Relaxed structures from a DFT study of one Bi atom on free-standing monolayer 1T-PtSe2 with one Se vacancy in the upper face

They can include metastable forms and reference structures, such as a clean host or a free molecule. Learned potentials proposed many of the starting structures, and made any amorphous part.

A slab (BiPt16Se31, net moment 1 μB), relaxed in r2SCAN+rVV10:
48
Lattice="14.737 0 0 -7.3685 12.7626 0 0 0 17" pbc="T T F"
Se 10.969 2.174 6.942
Se 7.36 2.135 6.996
Se 3.759 2.186 6.96
Se -1.834 5.307 7.024
Se 1.834 5.309 7.043
Se 5.504 5.331 7.022
Se 9.196 5.319 6.992
Se 7.354 8.416 6.959
Se -3.678 8.501 7.007
Se 0.01 8.504 7.023
Se 3.689 8.524 7.046
Se -1.832 11.698 7.01
Se 1.859 11.697 7.03
Se -0.008 2.079 7.116
Se -5.53 11.7 7.066
Se 5.571 11.732 7.124
Pt 5.53 1.071 8.326
Pt 9.193 1.073 8.334
Pt 7.355 4.26 8.323
Pt 11.034 4.266 8.328
Pt -1.838 7.44 8.343
Pt 9.207 7.435 8.322
Pt -3.668 10.625 8.342
Pt 0.007 10.635 8.346
Pt 1.877 1.052 8.378
Pt 12.847 1.096 8.429
Pt -0.009 4.246 8.378
Pt 3.678 4.25 8.36
Pt 1.842 7.446 8.362
Pt 5.527 7.452 8.362
Pt 3.691 10.648 8.384
Pt 7.401 10.608 8.387
Se 9.193 3.202 9.646
Se 7.357 -0.001 9.672
Se 10.994 0.019 9.703
Se 1.838 3.183 9.708
Se 5.528 3.186 9.669
Se 12.848 3.239 9.698
Se -3.689 6.39 9.668
Se -0.004 6.385 9.683
Se 3.68 6.383 9.699
Se 7.374 6.38 9.667
Se -5.491 9.542 9.681
Se -1.831 9.565 9.668
Se 1.838 9.574 9.686
Se 5.533 9.574 9.713
Se -3.651 12.746 9.681
Bi 14.696 0.018 10.058

A slab (BiPt16Se31, net moment 1 μB), relaxed in r2SCAN+rVV10:
48
Lattice="14.737 0 0 -7.3685 12.7626 0 0 0 17" pbc="T T F"
Bi 12.471 1.308 6.392
Se 10.353 2.531 7.362
Se 0.193 2.123 7.784
Se -1.84 5.322 7.793
Se 5.626 11.534 7.784
Se 1.839 11.695 7.793
Se 3.765 2.146 7.914
Se 7.225 2.158 7.883
Se 1.864 5.312 7.884
Se 5.497 5.334 7.917
Se 9.111 5.426 7.883
Se 7.393 8.429 7.913
Se -3.689 8.503 7.922
Se 0.01 8.502 7.869
Se 3.7 8.492 7.884
Se -5.478 11.671 7.933
Se -1.84 11.705 7.922
Pt 13.099 0.945 9.032
Pt 9.172 1.098 9.066
Pt -0.006 4.232 9.132
Pt 11.003 4.27 9.066
Pt 3.699 10.651 9.133
Pt 1.875 1 9.204
Pt 7.324 4.279 9.229
Pt -1.823 7.426 9.192
Pt 1.854 7.438 9.205
Pt 0.026 10.628 9.192
Pt 7.439 10.638 9.204
Pt 5.513 1.051 9.289
Pt 3.658 4.232 9.256
Pt 5.532 7.479 9.256
Pt 9.214 7.463 9.289
Pt -3.65 10.616 9.257
Se 11.164 0.097 10.292
Se 12.867 3.046 10.292
Se 9.21 3.19 10.448
Se 1.783 3.131 10.529
Se -3.636 6.313 10.519
Se 0.003 6.329 10.495
Se 1.888 9.595 10.496
Se 5.549 9.653 10.529
Se 0.082 12.754 10.519
Se 5.512 3.196 10.595
Se 3.677 6.386 10.558
Se 7.356 6.391 10.594
Se -1.791 9.542 10.554
Se -5.503 9.611 10.608
Se -3.707 12.723 10.608

A slab (BiPt16Se31, net moment 1 μB), relaxed in r2SCAN+rVV10:
48
Lattice="14.737 0 0 -7.3685 12.7626 0 0 0 17" pbc="T T F"
Bi 14.734 0 5.998
Se -0.002 2.074 8.216
Se -5.575 11.727 8.217
Se 5.572 11.728 8.217
Se 3.716 2.148 8.311
Se 7.366 2.143 8.341
Se 11.017 2.148 8.311
Se -1.847 5.327 8.323
Se 1.842 5.327 8.323
Se 5.537 5.312 8.341
Se 9.196 5.312 8.341
Se -3.68 8.503 8.323
Se -0.002 8.51 8.336
Se 3.676 8.503 8.323
Se 7.366 8.47 8.311
Se -1.836 11.698 8.323
Se 1.832 11.698 8.323
Pt 1.817 1.052 9.542
Pt 12.915 1.052 9.542
Pt 7.367 10.663 9.542
Pt -0.002 4.266 9.628
Pt -3.677 10.631 9.628
Pt 3.673 10.631 9.628
Pt 5.505 1.062 9.656
Pt 9.228 1.062 9.656
Pt 3.67 4.24 9.656
Pt 11.063 4.24 9.656
Pt 7.366 4.255 9.683
Pt -1.843 7.446 9.661
Pt 1.839 7.447 9.661
Pt 5.531 7.464 9.656
Pt 9.201 7.464 9.656
Pt -0.002 10.636 9.66
Se -1.801 3.125 10.928
Se 1.796 3.125 10.928
Se -5.565 9.644 10.928
Se 5.56 9.644 10.928
Se -3.766 12.76 10.928
Se 3.762 12.76 10.928
Se 7.366 0.008 10.972
Se 5.512 3.185 10.997
Se 9.22 3.185 10.998
Se -0.002 6.404 11.002
Se 3.688 6.379 10.972
Se 7.366 6.396 10.998
Se 11.045 6.379 10.972
Se -1.826 9.562 11.001
Se 1.821 9.563 11.001

A slab (BiPt16Se31, net moment 1 μB), relaxed in r2SCAN+rVV10:
48
Lattice="14.737 0 0 -7.3685 12.7626 0 0 0 17" pbc="T T F"
Se 3.907 2.233 6.839
Se 7.388 8.262 6.838
Se -5.493 11.68 6.92
Se 1.831 5.26 6.998
Se 5.58 5.287 6.991
Se -3.654 8.477 6.991
Se 0.01 8.502 7.007
Se 3.729 8.546 6.998
Se -1.8 11.689 6.991
Se 7.493 2.119 7.095
Se 0.018 2.172 7.065
Se 9.28 5.214 7.096
Se -1.861 5.276 7.145
Se 1.869 11.736 7.145
Se 5.496 11.66 7.064
Se 11.294 1.988 7.794
Pt 1.968 1.091 8.196
Pt 7.408 10.514 8.195
Pt 5.551 1.057 8.312
Pt 3.716 4.241 8.302
Pt 1.868 7.43 8.299
Pt 5.554 7.424 8.302
Pt 9.228 7.427 8.312
Pt -3.666 10.625 8.286
Pt 7.387 4.243 8.392
Pt 0.029 4.263 8.446
Pt -1.827 7.452 8.368
Pt 0.002 10.619 8.367
Pt 3.691 10.606 8.445
Pt 9.161 1.031 8.58
Pt 11.056 4.314 8.581
Bi 14.242 0.286 9.097
Se 3.672 0.003 9.571
Se 1.921 3.144 9.643
Se 3.695 6.375 9.643
Se 5.607 9.527 9.643
Se 9.201 9.581 9.571
Se 5.518 3.176 9.66
Se 0.058 6.422 9.685
Se 7.376 6.396 9.66
Se -3.696 6.507 9.742
Se 1.835 9.502 9.685
Se -1.852 9.578 9.666
Se -0.114 12.71 9.741
Se 9.153 3.224 9.885
Pt 12.049 1.552 10.033
Se -1.752 3.749 10.162
Se 3.245 12.405 10.161
